Relaxed structures: amorphous B53Ca31Si16 oxide

A learned potential made each cell by melting and quenching, and DFT then relaxed it at 0 K.

A cell of the glass, with its volume free (B22Ca13O60Si7), relaxed in r2SCAN+rVV10:
102
Lattice="10.8009 0 0 0 10.8009 0 0 0 10.8009" pbc="T T T"
B 1.294 4.054 0.225
Ca 3.961 4.288 0.151
Si 8.071 5.649 0.249
O 7.418 4.111 0.288
O 1.839 5.333 0.468
O 6.041 10.545 0.496
O 0.574 1.389 0.644
Si 5.285 1.137 0.701
B 0.587 10.749 0.742
O 4.72 6.37 0.94
O 1.614 7.631 0.863
O 0.191 3.691 0.987
Ca 3.717 8.512 1.127
O 8.005 9.317 1.087
O 6.205 2.342 1.205
B 10.537 2.349 1.169
B 1.535 6.38 1.318
B 6.639 9.542 1.259
B 6.883 3.524 1.465
O 8.735 6.063 1.643
O 10.696 10.177 1.726
O 9.401 2.191 1.837
Ca 10.062 8.03 1.934
O 4.225 0.854 1.954
O 5.909 8.821 2.125
O 3.82 3.537 2.309
O 6.959 4.136 2.637
O 1.135 6.062 2.596
Ca 6.361 6.5 2.602
Si 3.95 2.109 3.002
Ca 9.303 4.238 3.046
Ca 9.131 0.279 3.157
O 3.356 8.48 3.401
B 2.144 9.056 3.587
O 2.478 1.932 3.723
Ca 2.162 4.328 3.698
O 1.016 8.294 3.728
O 2.156 10.435 3.701
O 6.895 0.598 3.787
B 1.601 0.866 3.907
B 0.923 6.825 3.889
O 8.948 8.69 3.868
Ca 5.099 9.99 3.926
O 10.219 6.626 4.124
O 4.993 1.95 4.234
O 0.332 1.118 4.26
O 0.249 3.651 4.401
B 6.346 1.627 4.455
O 5.311 6.699 4.641
B 9.635 7.845 4.613
O 9.152 2.272 4.714
B 10.649 2.409 4.949
O 1.752 6.241 4.882
O 6.937 2.264 5.532
O 7.111 5.617 5.74
B 5.791 6.003 5.666
Ca 3.419 7.54 5.698
B 8.288 2.131 5.76
O 10.01 8.006 5.946
O 4.225 9.739 5.945
O 0.225 2.299 6.348
Ca 0.049 5.624 6.305
O 4.882 5.683 6.739
B 9.719 9.084 6.739
O 8.986 4.585 6.814
B 7.727 4.948 6.796
O 8.76 1.845 7.01
O 8.408 9.385 7.005
O 1.863 8.348 7.233
B 1.324 9.561 7.198
B 10.135 2.031 7.338
O 10.741 9.815 7.294
Si 3.765 10.46 7.274
O 2.117 10.712 7.338
O 4.33 1.144 7.585
O 6.923 4.596 7.904
O 6.053 8.38 7.923
Si 5.354 4.92 8.124
Si 7.656 8.542 8.173
O 8.344 7.087 8.25
O 4.586 3.523 8.447
O 10.679 6.497 8.397
O 10.409 2.075 8.648
O 4.116 9.588 8.627
Si 5.115 1.975 8.737
B 9.423 6.385 8.809
B 5.092 8.672 8.88
O 6.637 1.806 8.983
Ca 8.392 3.074 9.064
Ca 1.602 1.351 9.324
O 5.037 5.756 9.448
Ca 0.896 8.183 9.546
O 7.771 9.389 9.539
O 9.078 5.44 9.79
O 5 8.053 10.085
O 4.368 1.604 10.218
O 2.022 3.345 10.182
B 5.437 6.701 10.544
O 9.664 8.314 10.503
B 8.534 9.01 10.609
O 1.37 10.199 10.553
O 6.879 6.704 10.767

A cell of the glass, with its volume free (B22Ca13O58Si6), relaxed in r2SCAN+rVV10:
99
Lattice="10.7548 0 0 0 10.7548 0 0 0 10.7548" pbc="T T T"
O 8.327 5.42 0.024
O 0.444 2.68 0.076
O 6.012 5.929 0.097
O 4.249 0.557 0.339
O 1.432 9.477 0.4
O 10.051 9.636 0.446
B 3.353 1.494 0.744
B 7.119 5.549 0.698
O 2.881 6.065 0.698
Ca 7.749 9.231 0.657
O 5.495 9.365 0.907
Ca 3.479 8.367 1.128
B 0.399 10.169 1.202
B 5.214 10.638 1.186
O 9 2.747 1.306
B 2.183 5.912 1.81
O 2.811 1.484 2.007
O 5.778 0.732 2.084
O 7.229 5.375 2.079
O 8.84 7.649 2.171
O 0.365 0.153 2.252
Ca 0.406 2.423 2.409
O 1.82 4.638 2.358
O 1.834 7.088 2.481
O 7.85 10.406 2.647
O 3.32 9.953 2.757
Si 8.073 6.5 2.935
B 3.018 0.453 2.963
B 6.894 0.541 2.958
Ca 7.916 3.301 3.311
B 2.396 4.309 3.571
B 1.128 7.372 3.664
Ca 9.621 9.531 3.707
O 9.005 5.449 3.833
O 6.883 1.422 4.001
O 6.997 7.158 3.986
O 1.924 3.102 4.127
O 3.386 5.024 4.099
O 0.954 8.619 4.077
O 9.804 2.356 4.184
O 2.902 0.905 4.301
O 0.627 6.278 4.352
B 2.725 2.168 4.866
Si 9.961 6.007 5.072
O 3.898 7.413 5.113
Ca 2.867 9.293 5.168
B 9.862 1.603 5.267
O 6.903 3.983 5.379
O 9.164 7.455 5.438
O 9.813 0.223 5.465
Si 3.646 5.904 5.509
Si 7.502 7.46 5.49
Ca 5.578 1.827 5.734
B 6.296 5.047 5.929
O 6.956 8.88 6.002
O 3.203 2.457 6.052
O 4.965 5.148 6.128
O 10.111 4.98 6.265
O 7.094 6.172 6.403
O 2.429 5.595 6.519
O 10.039 2.055 6.602
Ca 1.276 3.731 6.749
O 5.165 10.39 6.655
B 5.88 9.275 6.795
B 9.947 0.512 6.957
Ca 8.438 3.609 7.108
O 0.47 0.067 7.449
O 2.361 8.717 7.431
O 8.826 0.116 7.704
O 6.631 2.164 7.659
O 5.615 8.337 7.828
B 1.406 0.736 8.117
B 2.852 9.552 8.328
O 6.76 4.416 8.406
Ca 1.894 6.621 8.373
O 2.582 0.144 8.517
O 1.296 2.066 8.467
B 6.186 3.171 8.518
B 4.503 8.034 8.614
Ca 6.749 6.555 8.756
Ca 5.295 0.617 8.931
O 4.213 6.769 8.882
B 8.425 0.388 8.993
O 9.844 5.994 9.07
O 1.919 4.413 9.162
O 3.85 9.118 9.229
O 5.215 2.87 9.412
B 9.636 7.346 9.414
O 9.332 3.734 9.454
O 8.477 7.915 9.54
O 0.177 7.957 9.629
O 7.322 10.657 9.574
O 9.309 1.208 9.741
Si 1.658 2.974 9.78
B 9.142 5.046 9.787
Ca 4.214 4.768 10.081
B 0.289 8.945 10.53
O 2.946 2.488 10.643
Si 9.548 2.532 10.591

A cell of the glass, with its volume free (B22Ca13O60Si7), relaxed in r2SCAN+rVV10:
102
Lattice="10.8536 0 0 0 10.8536 0 0 0 10.8536" pbc="T T T"
O 8.701 2.523 0.141
O 1.782 0.028 0.185
O 2.401 6.832 0.282
O 8.524 8.724 0.301
Si 0.303 10.257 0.295
B 3.424 7.683 0.365
O 10.132 0.657 0.655
O 3.305 3.371 0.748
Ca 8.454 4.577 0.72
Si 3.308 10.432 0.776
O 9.386 6.616 1.067
O 3.226 8.864 1.12
B 8.728 7.763 1.34
O 0.787 4.46 1.388
O 0.2 9.201 1.53
Ca 0.732 6.899 1.708
O 3.562 0.549 1.991
Ca 1.635 1.916 1.98
Si 3.953 3.891 2.075
O 5.543 3.573 2.343
B 0.093 4.517 2.538
O 3.748 5.481 2.487
Ca 8.867 10.356 2.546
O 9.809 3.661 2.605
O 8.316 8.161 2.57
B 0.788 9.484 2.885
O 7.664 4.441 3.011
O 0.703 10.798 3.176
Ca 5.196 1.347 3.329
O 3.221 3.044 3.297
B 8.731 3.673 3.449
B 4.578 6.078 3.391
O 7.192 0.501 3.546
B 6.282 4.148 3.484
O 1.136 8.379 3.536
O 0.306 5.412 3.553
O 5.744 5.515 3.829
O 4.149 7.284 3.893
Ca 7.694 6.811 4.195
O 1.13 2.671 4.288
B 2.288 3.389 4.328
O 8.731 2.976 4.595
O 6.273 3.256 4.623
B 7.871 0.545 4.744
Ca 1.892 6.635 4.761
O 4.316 9.733 4.829
O 9.045 10.712 4.838
Ca 0.188 0.765 5.229
O 2.61 4.362 5.2
Si 4.646 8.19 5.183
O 4.128 1.206 5.293
B 3.648 10.83 5.347
B 7.475 2.779 5.413
O 6.178 7.939 5.52
Ca 10.719 4.257 5.669
O 7.401 1.394 5.777
O 8.623 5.526 5.756
O 2.406 10.578 5.993
O 3.542 7.628 6.302
Ca 4.288 3.2 6.522
O 0.703 6.229 6.591
O 7.554 3.565 6.657
B 7.833 4.925 6.655
O 10.536 2.354 6.93
Si 2.373 0.113 7.574
B 3.56 7.189 7.638
O 7.221 5.655 7.665
Ca 6.833 7.928 7.66
O 2.93 1.631 7.798
B 1.135 6.358 7.831
O 0.78 0.179 7.874
O 2.631 3.962 8.085
O 2.395 6.788 8.242
Si 0.049 1.621 8.281
O 4.753 7.159 8.27
B 2.267 2.744 8.369
O 3.343 9.94 8.353
O 5.249 3.155 8.57
O 5.709 9.899 8.606
Ca 7.46 2.374 8.738
O 9.354 7.552 8.717
O 8.015 9.622 8.765
O 0.293 5.975 8.932
B 9.809 6.279 9.02
B 7.378 5.566 9.126
B 4.466 10.166 9.149
O 9.645 1.296 9.235
O 1.149 2.448 9.186
B 6.901 10.399 9.216
B 5.475 4.2 9.352
O 8.865 5.375 9.385
O 4.66 5.25 9.741
B 5.169 6.635 9.678
O 6.67 6.706 9.67
Si 9.134 8.853 9.66
O 6.849 4.353 9.758
O 10.611 9.509 9.832
O 7.009 0.596 9.948
Ca 2.267 4.825 10.22
O 4.34 10.645 10.394
B 9.445 1.532 10.616
O 4.664 7.535 10.657

A cell of the glass, with its volume free (B22Ca13O60Si7), relaxed in r2SCAN+rVV10:
102
Lattice="10.8451 0 0 0 10.8451 0 0 0 10.8451" pbc="T T T"
O 0.04 5.659 0.027
Si 0.545 7.189 0.121
B 4.94 2.024 0.472
O 9.729 3.284 0.645
O 6.185 2.455 0.695
O 2.108 7.06 0.737
B 2.644 2.155 0.866
O 6.893 6.676 0.865
B 2.936 8.123 0.95
O 4.282 8.003 1.049
O 2.415 9.423 1.042
O 10.45 8.031 1.109
O 3.875 2.78 1.217
Si 10.372 4.612 1.213
Ca 8.22 1.647 1.346
Ca 5.833 4.687 1.387
O 6.665 10.42 1.586
O 2.297 1.117 1.739
Ca 8.116 8.478 1.768
O 1.044 4.311 1.851
O 9.444 5.459 2.248
B 4.968 7.561 2.214
B 10.758 8.93 2.178
B 5.624 9.918 2.235
Si 2.787 10.498 2.222
O 9.98 9.999 2.252
O 4.419 10.631 2.485
O 4.764 6.37 2.748
O 5.729 8.606 2.768
O 7.524 4.239 3.116
O 0.804 8.42 3.106
B 1.414 4.517 3.157
B 8.914 4.73 3.384
O 8.726 1.557 3.581
Ca 3.933 2.007 3.565
O 5.279 3.666 3.625
O 9.864 3.677 3.719
O 2.094 10.342 3.651
O 2.008 3.378 3.796
O 1.435 5.664 3.813
B 9.722 2.348 3.95
B 6.484 4.083 4.031
O 8.562 8.418 4.109
B 1.486 9.155 4.254
Ca 9.644 10.523 4.439
O 0.015 1.76 4.628
O 8.908 5.64 4.552
Ca 3.556 5.929 4.562
Ca 10.744 7.029 4.745
O 2.598 8.201 4.714
B 7.497 8.334 4.905
Si 1.261 2.69 5.106
O 6.745 7.144 5.076
O 6.645 4.538 5.343
O 0.571 9.317 5.323
Si 7.622 5.81 5.496
O 2.61 1.857 5.59
B 3.399 8.542 5.774
O 7.134 9.343 5.802
O 3.821 9.808 6.033
O 0.743 3.796 6.127
O 3.932 7.468 6.479
O 2.541 5.579 6.676
O 9.052 10.536 6.659
B 8.076 9.676 6.847
B 2.563 1.251 6.861
O 8.08 6.183 6.98
O 10.757 6.078 7.129
Si 1.132 4.929 7.239
B 4.28 10.368 7.254
Ca 5.986 7.806 7.366
O 3.745 0.808 7.456
O 1.414 1.18 7.513
B 3.446 6.418 7.482
Ca 0.223 10.061 7.567
O 4.68 5.775 7.916
O 7.837 8.902 7.963
Si 9.319 5.867 8.057
O 5.175 9.848 8.086
O 2.261 9.292 8.356
O 9.269 4.4 8.583
O 2.78 6.939 8.643
O 1.33 4.281 8.659
B 2.012 8.069 8.818
O 9.136 7.129 9.059
B 5.14 5.775 9.244
B 8.594 8.471 9.169
Ca 10.562 2.771 9.397
O 6.187 6.721 9.388
O 9.611 9.418 9.423
Ca 2.373 0.445 9.56
O 0.852 7.867 9.559
O 10.842 0.495 9.654
B 9.626 10.753 9.838
Ca 6.368 10.624 9.961
O 8.491 0.545 10.24
O 4.675 5.055 10.251
O 7.541 8.445 10.279
Ca 2.474 4.753 10.457
B 6.877 7.208 10.498
O 4.483 0.989 10.575
O 1.945 2.496 10.649

A cell of the glass, with its volume free (B22Ca13O58Si6), relaxed in r2SCAN+rVV10:
99
Lattice="10.5242 0 0 0 10.5242 0 0 0 10.5242" pbc="T T T"
O 7.388 5.364 0.134
O 2.765 3.204 0.299
B 6.771 8.136 0.333
O 6.266 9.426 0.312
Ca 9.54 1.48 0.521
O 0.245 9.148 0.673
O 10.339 3.679 0.758
Ca 2.455 9.785 0.794
O 4.52 0.377 0.856
O 5.613 2.913 0.883
O 7.359 1.281 1.238
B 5.431 10.029 1.249
B 3.561 6.786 1.41
O 7.233 7.545 1.497
B 6.359 2.099 1.652
O 4.422 5.649 1.697
Si 7.59 5.906 1.671
O 4.168 8.064 1.836
Ca 10.37 7.406 2.048
O 2.242 6.74 2.094
Ca 3.64 2.184 2.212
O 9.024 5.708 2.298
O 5.627 9.656 2.619
B 5.185 5.038 2.667
O 6.519 5.209 2.699
O 2.406 0.141 2.886
B 4.911 8.502 2.901
O 9.716 1.567 2.97
O 5.98 1.922 3.03
Ca 10.324 3.88 3.078
O 2.183 3.754 3.158
Ca 7.9 0.145 3.279
O 4.513 4.19 3.531
B 2.034 6.546 3.473
O 9.235 8.711 3.492
B 3.133 4.519 3.629
O 0.928 7.024 4.04
B 2.996 0.154 4.106
B 5.445 1.323 4.145
O 4.111 1.09 4.222
O 2.918 5.774 4.229
O 4.94 7.945 4.161
B 10.119 1.317 4.256
B 8.619 8.435 4.669
O 7.274 8.902 4.732
O 0.612 2.13 4.773
O 8.907 4.251 4.834
Ca 0.608 9.076 4.99
O 9.563 0.365 5.052
O 6.384 0.986 5.094
O 2.638 9.967 5.184
O 6.629 3.853 5.44
Si 5.885 8.458 5.404
B 7.961 3.98 5.714
O 9.204 7.989 5.795
B 5.409 3.996 5.983
O 4.601 2.931 6.204
O 0.955 4.279 6.229
O 5.237 9.746 6.177
B 6.192 0.278 6.292
Si 0.879 2.695 6.274
Ca 9.789 5.865 6.297
O 4.917 5.255 6.355
O 6.222 7.386 6.553
Ca 2.598 5.602 6.74
O 2.239 2.001 6.888
O 8.313 4.009 7.096
O 10.172 2.161 7.248
O 0.992 7.034 7.321
Ca 9.155 0.026 7.355
O 6.939 0.439 7.357
O 0.756 9.444 7.418
Ca 3.028 10.204 7.409
Si 3.645 2.638 7.528
Si 5.46 6.313 7.475
B 0.61 8.19 7.864
O 4.101 6.946 8.146
Si 9.161 3.117 8.165
O 3.399 4.038 8.253
O 4.28 1.429 8.363
O 6.344 5.504 8.547
O 8.64 6.384 8.761
O 10.164 4.138 8.942
O 8.338 2.182 9.132
O 10.346 8.015 9.117
O 3.132 8.818 9.292
B 9.772 6.705 9.401
B 3.567 7.568 9.353
Ca 6.3 1.068 9.518
B 7.308 6.163 9.45
O 9.225 10.111 9.615
O 6.775 7.506 9.672
Ca 4.595 4.506 10.144
B 10.083 9.225 10.059
O 1.343 1.21 10.293
B 10.273 4.526 10.274
O 10.39 5.968 10.367
O 3.485 6.721 10.446
B 1.991 2.286 10.463

A cell of the glass, with its volume free (B22Ca12O59Si7), relaxed in r2SCAN+rVV10:
100
Lattice="10.8521 0 0 0 10.8521 0 0 0 10.8521" pbc="T T T"
O 0.473 3.739 0.024
B 6.849 6.76 0.008
B 10.665 2.583 0.202
O 7.664 5.646 0.184
B 2.087 7.2 0.189
O 10.013 8.158 0.291
O 2.495 8.494 0.281
O 6.875 2.648 0.394
B 5.556 3.08 0.622
Ca 4.613 9.446 0.618
O 2.892 6.209 0.72
O 7.261 7.989 0.668
B 7.452 10.785 0.919
Si 8.743 8.507 1.174
O 10.009 2.318 1.413
O 8.542 10.077 1.436
O 6.244 10.791 1.494
O 1.059 1.095 1.967
O 5.213 3.025 1.982
Ca 8.184 3.703 2.051
O 2.904 3.79 2.101
O 10.013 5.269 2.063
B 4.201 3.992 2.237
Si 3.621 6.475 2.195
O 4.48 7.84 2.237
O 3.481 10.664 2.218
B 0.129 2.039 2.408
O 4.748 5.282 2.443
O 8.892 7.685 2.593
Si 2.131 0.3 2.873
Ca 6.47 7.155 3.014
Si 9.268 6.18 3.145
O 2.499 6.538 3.318
Ca 5.396 0.992 3.395
Ca 1.163 4.719 3.476
O 1.322 9.834 3.539
O 0.161 2.686 3.552
O 7.883 5.471 3.618
O 7.612 2.372 3.695
O 7.642 0.059 4.192
O 2.467 1.163 4.238
B 8.186 1.364 4.335
Ca 3.335 8.434 4.254
B 0.401 9.244 4.347
O 10.331 6.39 4.366
O 9.937 9.583 4.472
O 7.46 8.411 4.8
O 5.194 2.578 5.032
O 5.305 7.504 4.999
Si 8.426 9.735 5.025
O 0.884 8.159 5.063
O 9.253 1.416 5.225
O 4.062 10.439 5.158
B 2.941 0.358 5.333
B 10.753 7.205 5.363
Ca 6.901 4.106 5.511
B 6.263 8.215 5.57
Ca 0.733 2.069 5.683
O 1.164 4.469 5.759
B 4.642 2.445 6.231
O 9.098 3.507 6.419
O 2.233 0.404 6.465
B 8.846 2.002 6.505
O 3.435 3.105 6.57
O 10.192 7.218 6.578
O 8.296 9.963 6.627
O 7.424 1.863 6.678
O 6.151 8.877 6.79
B 3.84 4.265 7.215
O 5.102 4.671 7.186
B 7.046 9.883 7.185
O 5.133 1.677 7.292
Si 1.293 4.562 7.327
O 9.765 1.461 7.497
O 7.847 5.182 7.536
B 8.737 4.217 7.572
Ca 4.094 10.495 7.609
B 6.538 1.431 7.704
B 10.473 6.817 7.842
O 0.885 3.103 8.014
O 2.791 4.896 7.956
O 6.521 10.809 8.012
O 0.326 5.657 8.063
Si 10.341 2.466 8.603
O 9.301 3.75 8.806
O 10.025 7.503 8.917
O 6.785 2.173 8.956
Ca 6.232 4.84 9.125
O 0.835 9.157 9.573
O 3.128 10.09 9.578
O 10.491 1.702 10.013
B 0.027 8.041 9.977
B 2.109 9.349 10.023
B 7.124 1.741 10.181
O 5.703 6.792 10.197
O 0.963 6.862 10.389
O 7.677 0.56 10.538
O 4.767 3.587 10.539
Ca 2.613 4.144 10.535
Ca 9.905 5.534 10.532
